Relaxed crystal structures

SrGa2 (I41/amd), relaxed in r2SCAN:
{"group": "I4_1/amd", "origin": 1, "cell": {"a": 4.438, "c": 15.311}, "sites": [["Sr", "4a", 0, 0, 0], ["Ga", "8e", 0, 0, 0.4161]]}

SrInGa (P-6m2), relaxed in r2SCAN:
{"group": "P-6m2", "cell": {"a": 4.582, "c": 4.819}, "sites": [["Sr", "1a", 0, 0, 0], ["Ga", "1d", "1/3", "2/3", 0.5], ["In", "1f", "2/3", "1/3", 0.5]]}

SrInGa (P63/mmc), relaxed in r2SCAN:
{"group": "P6_3/mmc", "cell": {"a": 4.57, "c": 9.696}, "sites": [["Sr", "2a", 0, 0, 0], ["Ga", "2c", "1/3", "2/3", 0.25], ["In", "2d", "1/3", "2/3", 0.75]]}

Sr2BeGa2Si (P-6m2), relaxed in r2SCAN:
{"group": "P-6m2", "cell": {"a": 4.196, "c": 9.334}, "sites": [["Sr", "2g", 0, 0, 0.2616], ["Ga", "1c", "1/3", "2/3", 0], ["Ga", "1e", "2/3", "1/3", 0], ["Be", "1d", "1/3", "2/3", 0.5], ["Si", "1f", "2/3", "1/3", 0.5]]}
